Relaxed structures: Im-3m V(110) on Im-3m W(110)

9 cells of V(110) on 8 of W(110), with [1-11] along [1-12]; the film is strained by +0.0% and +0.0% in the plane and +0.1% along its normal. The learned potential PET-MAD placed the film on the substrate, for up to three pairs of terminations. DFT then relaxed up to 6 Å on each side of the interface, with the rest of the substrate held and the rest of the film rigid, and the same atoms of each slab alone.

The interface (V54W48), relaxed in r2SCAN+rVV10:
102
Lattice="0 7.7376 0 -7.295 -2.5792 0 0 0 38.4" pbc="T T F"
W -6.382 -1.287 7.333
W -3.647 -1.287 7.333
W -7.294 1.292 7.333
W -4.559 1.292 7.333
W -1.823 1.292 7.333
W -5.47 3.872 7.333
W -2.735 3.872 7.333
W -0.911 6.451 7.333
W -7.294 -2.578 9.484
W -5.47 0.001 9.484
W -2.734 0.001 9.484
W -6.382 2.581 9.484
W -3.646 2.58 9.484
W -0.911 2.58 9.484
W -4.558 5.16 9.484
W -1.823 5.16 9.484
W -6.383 -1.29 11.712
W -3.647 -1.29 11.712
W -4.559 1.29 11.712
W -1.824 1.29 11.712
W -5.471 3.869 11.712
W -2.736 3.869 11.712
W 0 3.869 11.712
W -0.912 6.448 11.712
W -5.473 0.002 13.949
W -2.734 -0.001 13.949
W 0.001 0.004 13.946
W -6.384 2.579 13.945
W -3.647 2.576 13.945
W -0.912 2.576 13.946
W -4.559 5.162 13.945
W -1.823 5.159 13.945
W -6.38 -1.294 16.191
W -3.642 -1.279 16.176
W -4.564 1.281 16.176
W -1.827 1.295 16.191
W -5.466 3.859 16.168
W -2.74 3.88 16.168
W -0.007 3.867 16.177
W -0.905 6.452 16.177
W -5.514 -0.063 18.429
W -2.692 0.065 18.429
W -6.394 2.52 18.4
W -3.68 2.599 18.411
W -0.968 2.616 18.413
W -7.237 5.123 18.413
W -4.526 5.141 18.411
W -1.812 5.22 18.401
V -5.343 3.326 20.638
V -0.265 3.904 20.648
V -2.866 4.417 20.639
V -0.647 6.416 20.647
V -5.513 -1.913 20.728
V -3.122 -0.842 20.703
V -5.086 0.848 20.702
V -0.458 1.291 20.7
V -2.696 1.919 20.728
V -6.523 2.187 22.802
V -1.587 3.014 22.838
V -4.103 3.873 22.777
V -6.62 4.731 22.837
V -1.683 5.557 22.802
V -4.132 -1.298 22.876
V -6.498 -0.378 22.86
V -1.708 0.386 22.86
V -4.075 1.307 22.876
V -2.879 -0.444 24.936
V -5.326 0.452 24.936
V -0.455 1.294 24.948
V -2.866 2.152 24.925
V -5.328 3.042 24.899
V -0.451 3.862 24.919
V -2.878 4.703 24.9
V -5.339 5.594 24.925
V -0.459 6.463 24.919
V -4.104 -1.287 26.991
V -6.536 -0.427 26.991
V -1.673 0.433 26.991
V -4.104 1.292 26.991
V -6.536 2.152 26.991
V -1.673 3.012 26.991
V -4.104 3.872 26.991
V -6.536 4.731 26.991
V -1.673 5.591 26.991
V -2.892 -0.433 29.126
V -5.323 0.427 29.126
V -0.46 1.286 29.126
V -2.892 2.146 29.126
V -5.323 3.006 29.126
V -0.46 3.866 29.126
V -2.892 4.725 29.126
V -5.323 5.585 29.126
V -0.46 6.445 29.126
V -4.108 -1.298 31.093
V -6.54 -0.438 31.093
V -1.676 0.421 31.093
V -4.108 1.281 31.093
V -6.54 2.141 31.093
V -1.676 3.001 31.093
V -4.108 3.86 31.093
V -6.54 4.72 31.093
V -1.676 5.58 31.093

The strained slab of Im-3m V(110) alone (V54), relaxed in r2SCAN+rVV10:
54
Lattice="0 7.7376 0 -7.295 -2.5792 0 0 0 24" pbc="T T F"
V -2.885 -0.422 6.89
V -5.316 0.437 6.89
V -0.453 1.297 6.89
V -2.885 2.157 6.89
V -5.316 3.017 6.89
V -0.453 3.876 6.89
V -2.885 4.736 6.89
V -5.316 5.596 6.89
V -0.453 6.455 6.89
V -4.099 -1.282 8.882
V -6.531 -0.422 8.882
V -1.668 0.438 8.882
V -4.099 1.297 8.882
V -6.531 2.157 8.882
V -1.668 3.017 8.882
V -4.099 3.877 8.882
V -6.531 4.736 8.882
V -1.668 5.596 8.882
V -2.883 -0.421 10.99
V -5.314 0.438 10.99
V -0.451 1.298 10.99
V -2.883 2.158 10.99
V -5.314 3.018 10.99
V -0.451 3.877 10.99
V -2.883 4.737 10.99
V -5.314 5.597 10.99
V -0.451 6.457 10.99
V -4.1 -1.281 13.041
V -6.531 -0.421 13.041
V -1.668 0.438 13.041
V -4.1 1.298 13.041
V -6.531 2.158 13.041
V -1.668 3.018 13.041
V -4.1 3.877 13.041
V -6.531 4.737 13.041
V -1.668 5.597 13.041
V -2.887 -0.427 15.176
V -5.319 0.432 15.176
V -0.455 1.292 15.176
V -2.887 2.152 15.176
V -5.319 3.012 15.176
V -0.455 3.871 15.176
V -2.887 4.731 15.176
V -5.319 5.591 15.176
V -0.455 6.45 15.176
V -4.103 -1.292 17.143
V -6.535 -0.433 17.143
V -1.671 0.427 17.143
V -4.103 1.287 17.143
V -6.535 2.147 17.143
V -1.671 3.006 17.143
V -4.103 3.866 17.143
V -6.535 4.726 17.143
V -1.671 5.585 17.143
